Relaxed structures: amorphous As40Sb11Se49

A learned potential made each cell by melting and quenching, and DFT then relaxed it at 0 K.

A cell of the glass, with its volume free (As39Sb11Se48), relaxed in r2SCAN+rVV10:
98
Lattice="14.1809 0 0 0 14.1809 0 0 0 14.1809" pbc="T T T"
As 9.493 2.259 0.321
As 6.981 10.763 0.272
Se 2.549 11.845 0.291
Sb 5.701 2.3 0.419
Se 3.908 5.646 0.528
As 12.927 13.592 0.525
As 1.251 13.89 0.456
Se 12.484 8.149 0.612
As 13.42 10.356 0.896
Se 8.973 9.631 1.011
As 1.657 9.964 1.51
As 11.614 2.653 1.64
Se 1.059 3.427 1.859
Se 7.803 2.226 2.014
Sb 4.648 7.902 2.124
Se 6.781 6.446 2.168
Sb 13.642 5.459 2.388
As 6.339 11.773 2.425
Se 4.223 2.019 2.494
As 8.719 12.609 2.672
As 1.197 0.106 2.939
Sb 3.104 4.554 2.906
Sb 8.338 8.325 3.19
As 3.202 12.827 3.164
Se 11.92 0.933 3.3
Se 1.369 6.872 3.286
Se 9.872 4.978 3.529
Se 6.218 9.826 3.813
As 1.646 10.963 3.807
Se 13.946 12.492 3.782
Se 11.702 7.661 3.94
Se 9.82 11.147 4.222
Se 8.332 0.079 4.418
As 7.713 4.597 4.684
As 13.443 9.13 4.662
Se 13.191 4.417 4.974
Sb 11.18 2.562 5.252
As 11.222 5.843 5.468
Se 3.748 13.338 5.527
Sb 5.123 2.179 5.777
Se 2.425 2.613 5.819
As 9.68 12.91 5.926
Se 4.831 4.848 6.02
Se 8.094 6.534 6.087
Se 12.366 10.6 6.236
As 1.811 0.358 6.287
Se 8.067 2.799 6.289
As 0.521 7.872 6.374
As 1.145 10.146 7.319
Se 7.75 12.522 7.31
Se 12.262 1.669 7.457
Se 3.368 9.243 7.508
As 6.319 5.907 7.597
Se 12.829 7.164 7.694
As 11.242 9.024 7.769
Se 6.809 9.203 8.25
Se 5.185 1.016 8.251
Se 1.085 4.672 8.348
As 2.879 0.487 8.554
As 10.164 1.698 8.73
As 8.68 10.745 8.666
Sb 4.601 11.194 8.736
As 7.255 3.894 8.794
As 3.303 3.984 8.986
As 9.744 4.21 9.014
Se 11.688 12.31 9.045
Se 0.415 9.749 9.61
Se 2.414 12.61 9.555
Se 9.473 7.621 9.773
As 12.204 10.074 9.835
As 2.075 2.172 10.246
As 1.119 6.109 10.352
Se 3.501 5.812 10.586
Se 6.532 5.373 10.688
As 12.863 13.657 10.679
Sb 6.775 8.88 10.894
As 11.287 1.457 10.962
Se 4.405 10.082 11.049
Se 8.056 11.2 10.956
Se 7.557 1.582 11.243
As 10.026 4.252 11.448
Sb 5.516 14.049 11.486
As 9.365 0.009 11.552
As 10.327 6.733 11.748
Se 3.519 1.47 12.052
As 0.98 4.395 12.161
Sb 13.2 7.718 12.315
As 7.786 4.556 12.547
As 12.049 12.389 12.688
Se 12.961 5.076 12.83
Se 1.725 7.95 12.751
Se 13.915 10.816 12.754
Se 8.603 6.667 13.454
Se 12.952 1.717 14.046
As 1.527 5.943 14.049
Se 9.586 14.102 13.964
Se 5.168 9.24 14.123
Se 5.635 13.904 14.083

A cell of the glass, with its volume free (As41Sb11Se50), relaxed in r2SCAN+rVV10:
102
Lattice="14.3991 0 0 0 14.3991 0 0 0 14.3991" pbc="T T T"
Se 6.468 8.807 0.127
As 9.007 12.154 0.103
Se 7.983 14.339 0.104
Se 2.471 8.224 0.253
Se 2.853 12.266 0.391
Sb 4.612 2.527 0.515
As 6.788 6.428 0.6
Se 7.265 3.291 0.775
As 9.835 1.267 0.94
Se 1.951 1.428 1.015
Se 11.694 14.101 0.99
Sb 0.078 8.167 1.34
As 9.881 8.773 1.508
Se 3.504 4.918 1.725
Se 11.732 10.371 1.656
As 4.7 13.333 1.738
As 1.412 13.565 1.851
Se 11.269 6.932 2.327
Se 12.628 3.101 2.355
Sb 0.612 4.23 2.357
Se 6.109 11.444 2.363
As 9.634 5.164 2.543
Se 0.597 10.151 2.945
Se 4.986 1.75 3.032
As 7.687 6.692 2.954
As 7.144 2.859 3.117
Se 3.867 7.905 3.115
As 3.082 10.203 3.154
Se 0.353 6.592 3.404
Se 3.041 13.359 3.594
Se 8.371 14.169 3.841
As 6.134 5 3.954
As 9.065 10.809 4.283
As 6.997 12.237 4.495
As 10.32 12.958 4.563
As 1.188 2.572 4.7
Se 9.939 4.287 4.826
Sb 12.874 2.521 4.917
Se 14.07 13.217 5.229
As 12.101 5.101 5.434
As 4.441 7.526 5.39
As 2.208 10.555 5.482
As 5.932 9.452 5.847
Se 11.182 8.42 6.057
As 12.732 11.405 6.089
As 1.559 4.455 6.181
Se 7.093 4.798 6.203
As 3.879 3.597 6.293
Se 2.337 0.694 6.407
Se 2.465 8.371 6.439
Se 7.775 8.104 6.544
As 9.347 9.92 6.624
Se 3.856 11.96 6.705
Se 10.155 1.306 6.88
As 9.689 13.361 6.956
Se 6.168 0.605 7.137
As 5.082 5.407 7.466
Se 14.19 10.191 7.621
Sb 0.383 13.875 7.687
As 11.966 4.803 7.914
As 4.889 10.19 7.982
Se 11.694 12.475 8.008
Se 13.643 1.825 8.122
As 3.192 2.088 8.171
Se 13.68 6.487 8.236
Sb 8.057 1.984 8.274
As 1.024 3.355 8.442
Sb 12.21 8.621 8.462
Se 9.972 5.951 8.595
Se 6.939 11.343 8.58
Sb 5.967 13.645 9.397
Se 5.752 4.219 9.501
As 2.163 8.366 9.847
Se 2.533 5.975 9.909
Se 8.276 0.172 10.141
As 2.137 11.503 10.096
Se 2.266 13.851 10.12
Se 5.603 7.863 10.207
Sb 9.787 4.23 10.591
As 4.747 5.765 11.027
Se 0.088 8.572 11.129
As 14.311 11.001 11.259
Sb 0.603 3.894 11.584
Se 3.962 11.097 11.626
As 3.838 8.7 11.688
Se 2.889 2.785 11.841
Se 11.828 5.169 11.867
Se 7.968 5.609 11.851
Se 13.584 1.84 12.237
Se 7.954 11.45 12.451
As 7.895 9.048 12.601
Sb 2.481 0.31 12.872
Se 10.096 2.092 13.045
Se 5.033 0.326 13.079
As 11.055 12.971 13.377
As 12.103 3.324 13.457
As 10.055 8.204 13.494
As 12.092 10.756 13.696
Se 0.065 11.328 13.66
As 9.062 6.001 13.955
As 2.759 5.898 14.096
Se 0.368 5.175 14.185

A cell of the glass, with its volume free (As39Sb11Se48), relaxed in r2SCAN+rVV10:
98
Lattice="14.1352 0 0 0 14.1352 0 0 0 14.1352" pbc="T T T"
As 2.432 2.723 0.027
Se 3.566 9.404 0.066
As 12.656 13.662 0.059
Se 4.76 3.251 0.191
Se 13.321 11.34 0.349
As 2.334 12.634 0.421
Se 13.365 6.536 0.582
Se 7.268 10.166 0.625
Sb 7.268 12.712 1.536
Se 1.479 4.293 1.579
Se 10.943 9.201 1.679
As 2.054 0.572 1.769
Se 13.78 0.802 1.78
Se 7.528 1.782 1.861
Sb 10.12 1.808 1.995
Se 4.654 6.344 2.166
Se 9.809 12.679 2.229
As 7.785 4.946 2.289
Sb 4.888 9.02 2.275
Se 10.154 4.436 2.549
As 0.987 9.059 2.54
As 0.219 11.436 2.524
Se 7.934 7.289 2.977
Sb 4.526 2.545 3.443
As 10.274 7.536 3.392
As 1.971 3.437 3.774
Se 2.858 9.559 3.929
As 2.405 13.445 4.035
Se 12.625 11.01 4.159
Se 6.329 11.357 4.167
As 13.379 8.709 4.368
As 2.161 5.759 4.593
As 4.594 6.259 4.563
Sb 9.079 12.488 4.717
Se 7.656 0.552 4.914
As 11.607 3.204 5.098
Se 5.607 4.173 5.13
Se 9.981 9.191 5.207
Se 0.404 14.069 5.191
As 3.816 0.814 5.366
Se 11.2 14.057 5.556
Se 12.106 5.536 5.679
Sb 5.811 13.182 5.951
Se 0.76 8.944 6.212
As 1.329 1.816 6.398
Se 9.587 3.111 6.391
Se 7.232 7.279 6.792
Se 2.006 5.128 6.913
As 13.022 2.687 7.088
As 9.574 7.814 7.155
As 9.845 0.851 7.258
Se 3.675 10.9 7.509
Se 5.983 1.827 7.883
As 13.21 8.91 7.942
As 12.702 5.001 7.978
As 3.313 6.946 7.99
Se 12.762 11.294 8.032
As 5.938 10.294 8.133
Se 1.642 0.755 8.543
As 11.935 1.078 8.595
Se 9.187 9.719 8.604
Se 5.013 5.393 8.768
As 10.376 4.558 8.945
Sb 3.446 2.594 9.159
As 6.845 6.938 9.16
Sb 4.019 12.911 9.226
As 1.419 6.708 9.682
Se 0.758 9.031 9.678
Se 6.47 12.045 9.718
Se 5.249 8.659 9.785
As 6.799 1.389 10.04
Se 11.211 2.668 10.21
As 10.786 9.114 10.298
Se 10.311 12.761 10.336
As 12.162 11.212 10.368
Se 1.134 3.308 10.574
Se 7.355 3.657 10.851
Se 4.573 1.193 11.111
Se 2.471 11.788 11.085
Se 10.38 5.699 11.175
As 12.683 6.307 11.324
Se 2.434 6.876 11.831
Sb 5.087 4.532 11.923
Se 13.712 0.013 12.118
As 9.183 9.544 12.165
As 1.967 13.783 12.372
As 1.553 4.628 12.46
Sb 9.952 12.069 12.812
Se 6.46 6.4 13.037
As 12.637 8.134 13.047
Sb 5.41 10.892 13.029
Se 7.707 13.298 13.004
As 13.286 4.72 13.142
Se 10.202 2.131 13.564
As 7.812 2.65 13.622
As 10.297 7.975 13.814
As 8.345 5.118 13.999
Se 4.627 13.235 14.126

A cell of the glass, with its volume free (As41Sb11Se50), relaxed in r2SCAN+rVV10:
102
Lattice="14.2497 0 0 0 14.2497 0 0 0 14.2497" pbc="T T T"
Sb 2.274 7.528 0.153
As 12.855 10.398 0.334
As 7.715 11.943 0.441
Se 3.29 5.114 0.847
As 0.539 11.824 0.911
Se 11.246 5.033 1.128
Sb 3.805 1.789 1.347
Se 13.917 7.339 1.345
As 14.113 0.741 1.949
Se 4.384 8.941 1.885
Se 10.506 13.25 1.865
As 11.147 10.892 2.091
Sb 5.846 6.854 2.179
Se 1.468 2.511 2.325
Se 8.075 8.275 2.385
Se 12.249 2.192 2.583
Se 3.97 13.721 2.571
Se 8.048 1.207 2.75
Se 5.18 3.329 2.989
Se 0.743 10.546 2.952
Sb 12.913 5.386 3.136
Sb 8.674 4.642 3.722
Se 11.45 7.634 3.681
As 12.845 11.263 3.902
Se 7.417 11.946 3.881
As 9.181 13.631 3.882
Se 2.667 6.872 4.189
As 6.343 1.768 4.383
Sb 8.869 7.475 4.7
Sb 3.554 9.32 4.674
As 3.377 0.183 4.771
As 11.583 1.958 4.92
Se 10.959 4.327 4.997
Se 1.106 13.582 4.953
Se 10.081 10.298 5.201
As 12.227 9.338 5.357
Se 6 8.745 5.477
Se 7.389 3.522 5.691
As 13.743 2.798 5.836
Se 4.336 12.455 5.848
Se 2.785 3.704 5.946
As 6.644 13.087 5.865
As 2.346 6.075 6.425
Se 14.188 6.318 6.417
As 0.416 0.691 6.84
Se 12.587 13.693 7.003
As 9.683 12.586 7.113
Se 2.463 9.164 7.255
As 5.361 7.435 7.453
Se 7.476 6.199 7.632
As 7.472 11.473 7.561
Se 10.934 6.845 7.793
As 3.617 1.043 8.012
Se 12.842 3.264 8.029
As 2.451 3.227 8.285
As 8.776 0.33 8.417
As 14.101 5.307 8.586
As 3.698 10.707 8.588
Se 1.571 12.223 8.647
Sb 8.785 8.118 8.789
Se 10.781 11.361 8.884
As 5.566 2.109 9.245
Se 4.453 4.279 9.204
Se 5.863 8.895 9.229
Se 13.636 8.839 9.343
Se 7.044 13.116 9.362
As 12.294 13.156 9.36
As 12.347 6.784 9.681
As 2.534 14.044 9.829
Se 10.573 0.573 9.99
Se 8.77 3.498 10.341
As 0.433 0.931 10.553
As 7.156 5.225 10.837
Se 3.354 9.693 10.756
Se 8.777 7.012 11.153
Se 12.297 3.333 11.355
As 1.523 11.011 11.55
Se 5.022 1.7 11.556
Se 1.439 2.858 11.575
As 8.623 10.746 11.554
As 13.999 9.274 11.672
As 10.646 9.256 11.898
Sb 4.448 13.415 11.906
Se 1.55 6.257 12.111
Sb 8.274 0.413 12.241
As 12.319 11.071 12.271
Sb 10.059 4.032 12.55
Se 4.688 7.348 12.625
As 0.337 13.734 12.602
As 3.622 5.132 12.68
As 13.929 3.354 13.138
As 9.569 12.461 13.115
Se 6.943 4.663 13.246
Se 6.95 10.199 13.216
Se 2.531 14.152 13.527
As 13.19 1.061 13.875
Se 9.559 1.874 13.924
As 12.288 6.683 13.915
As 6.746 6.99 13.869
Se 2.208 10.54 13.889
Se 6.332 13.918 14.028
Se 10.447 8.282 14.097

A cell of the glass, with its volume free (As39Sb11Se48), relaxed in r2SCAN+rVV10:
98
Lattice="14.2529 0 0 0 14.2529 0 0 0 14.2529" pbc="T T T"
Se 12.324 11.931 0.178
Sb 3.129 1.925 0.293
Sb 1.61 9.239 0.309
Sb 4.147 6.219 0.616
Se 4.786 14.124 0.724
Se 9.882 0.508 1.106
As 7.111 8.476 1.13
Se 5.888 10.531 1.482
Sb 7.821 12.238 1.452
As 0.819 4.859 1.721
Se 9.812 10.619 1.935
Se 13.246 9.398 2.126
As 13.797 11.741 2.082
Se 1.426 1.248 2.165
Sb 12.005 1.525 2.251
Se 2.227 6.718 2.34
Se 4.269 3.402 2.409
Se 11.17 4.021 2.498
Se 5.808 7.014 2.498
As 8.879 8.641 2.878
As 2.082 3.245 3.287
As 12.132 12.376 3.838
Se 12.948 6.748 3.95
Se 7.699 13.173 3.974
As 13.966 8.916 4.395
Se 8.327 5.235 4.527
Se 2.551 11.226 4.521
As 4.856 12.083 4.469
Se 9.719 1.664 4.727
Se 4.114 0.095 4.838
As 10.415 3.974 4.776
Se 7.602 9.455 4.787
Sb 6.179 1.661 4.9
As 11.91 10.193 5.02
Se 13.579 13.803 5.088
As 4.581 5.15 5.158
As 8.845 11.448 5.258
Se 2.293 5.739 5.811
As 12.337 6.08 6.175
Sb 1.461 12.817 6.283
Se 4.787 3.2 6.513
As 5.963 6.772 6.576
As 10.402 7.628 6.55
As 5.355 11.061 6.773
As 0.941 2.333 6.901
As 7.703 5.004 6.856
As 9.376 1.618 7.145
Se 7.142 0.706 7.175
As 12.353 11.007 7.311
Se 13.801 7.592 7.401
As 7.656 11.898 7.425
Se 12.884 2.811 7.456
Se 0.485 10.72 7.543
Se 10.68 13.906 7.706
As 2.148 4.329 7.787
Se 4.144 12.697 8.035
Se 9.455 6.097 8.154
As 11.825 8.765 8.316
Sb 2.986 7.92 8.379
Se 8.716 9.938 8.518
Se 5.028 6.321 8.714
As 12.152 1.105 9.041
As 1.655 1.336 9.049
Se 14.128 13.983 9.19
Sb 0.121 5.201 9.317
Se 4.305 9.471 9.999
As 3.122 11.534 10.033
As 7.073 3.596 10.381
Se 1.776 6.929 10.446
As 8.467 1.531 10.636
Se 5.686 13.828 10.614
Se 1.089 3.022 10.663
As 13.856 9.723 10.808
Sb 7.658 10.645 10.829
Se 12.271 11.603 10.956
Se 11.155 3.678 11.149
Se 11.885 6.944 11.224
Se 4.906 3.265 11.359
As 4.787 11.999 11.845
As 8.764 6.885 11.852
Se 8.96 12.589 12.057
As 7.29 0.122 12.283
Se 6.363 6.619 12.325
As 1.248 10.829 12.32
Se 9.072 9.2 12.451
As 9.638 2.511 12.561
As 13.752 12.626 12.595
Se 1.995 0.363 12.713
As 6.63 4.246 12.714
As 12.635 8.716 12.685
As 11.077 0.594 13.24
Sb 11.829 5.203 13.152
Se 0.168 7.335 13.536
Se 3.826 8.402 13.471
As 3.266 12.814 13.647
Se 1.615 4.222 13.867
Se 9.488 6.044 14.004
Se 12.9 1.965 14.098

A cell of the glass, with its volume free (As41Sb11Se50), relaxed in r2SCAN+rVV10:
102
Lattice="14.462 0 0 0 14.462 0 0 0 14.462" pbc="T T T"
Sb 2.451 3.575 0.02
As 13.047 5.392 0.163
As 10.521 5.484 0.154
As 2.271 9.325 0.283
Se 4.186 10.798 0.49
Se 6.536 7.655 0.724
Se 0.46 10.878 0.704
As 5.08 5.709 0.773
Se 13.651 14.453 1.04
Se 10.637 12.343 1.49
As 13.277 3.378 1.634
Se 13.554 7.213 1.642
Sb 6.907 13.397 1.655
Sb 11.937 10.147 1.956
As 5.166 9.185 2.072
Se 3.104 7.919 2.178
Sb 1.218 12.892 2.242
Se 1.124 3.735 2.256
Se 9.476 8.927 2.308
Se 4.804 2.118 2.527
As 4.445 14.182 2.572
Se 8.476 0.721 2.724
As 10.414 6.736 3.08
Se 12.303 4.174 3.69
Se 2.742 11.19 3.843
Se 8.365 5.832 3.983
Se 13.812 12.426 4.005
Sb 13.754 6.313 4.154
As 7.023 7.783 4.412
Se 7.368 11.388 4.403
Se 0.426 1.238 4.548
As 11.558 0.242 4.706
As 8.866 9.481 4.688
Se 11.62 7.615 4.968
Se 4.607 13.96 4.994
As 8.014 0.662 5.061
Sb 4.314 2.06 5.076
As 10.663 12.377 5.214
As 1.124 11.514 5.525
Se 0.396 9.21 5.735
As 0.735 3.287 5.783
Se 4.73 9.23 5.837
Se 9.986 1.666 5.886
Se 6.647 2.641 6.101
As 8.404 12.806 6.084
As 13.433 0.473 6.341
As 13.009 2.917 6.914
As 6.445 7.912 6.869
As 12.089 12.027 7.228
Se 5.252 4.63 7.299
Se 13.417 6.216 7.429
Se 9.216 5.628 7.458
As 3.244 10.201 7.502
Se 7.939 9.695 7.577
Se 1.853 2.332 7.761
Se 11.553 9.781 7.856
Sb 14.092 8.99 8.249
Se 2.732 8.068 8.503
Se 0.622 11.608 8.74
Se 10.77 13.327 8.754
As 14.29 2.867 9.042
As 4.836 13.314 8.955
Sb 4.784 2.711 9.078
Sb 7.161 5.434 9.071
As 10.354 6.903 9.128
As 0.321 5.32 9.172
As 4.902 10.86 9.245
As 8.971 9.009 9.661
Se 7.237 3 9.964
Se 2.863 14.124 10.139
As 11.672 3.997 10.472
Sb 12.586 14.043 10.467
As 6.648 13.957 10.589
Se 8.019 11.979 10.706
Se 3.496 4.069 10.909
As 9.606 5.358 10.933
As 2.727 8.34 10.917
Se 7.066 8.396 11.038
Se 13.312 5.611 11.081
As 1.154 11.459 11.05
As 3.535 10.639 11.237
Se 10.519 0.739 11.606
Se 0.537 9.134 11.614
As 5.247 5.512 11.727
As 6.631 10.525 12.136
Se 12.912 12.076 12.133
As 3.605 0.612 12.263
Sb 10.751 10.682 12.312
As 11.766 2.574 12.533
Se 10.229 6.886 12.627
As 5.468 13.502 12.711
Se 0.654 2.551 12.942
As 0.147 0.207 13.397
Se 1.736 5.849 13.432
As 3.89 6.88 13.402
Se 6.304 4.403 13.584
Se 2.367 13.673 13.746
Se 9.891 3.319 13.868
As 9.417 12.339 13.914
Se 11.911 9.145 14.026
Se 8.069 10.291 14.095
Se 6.511 0.654 14.161
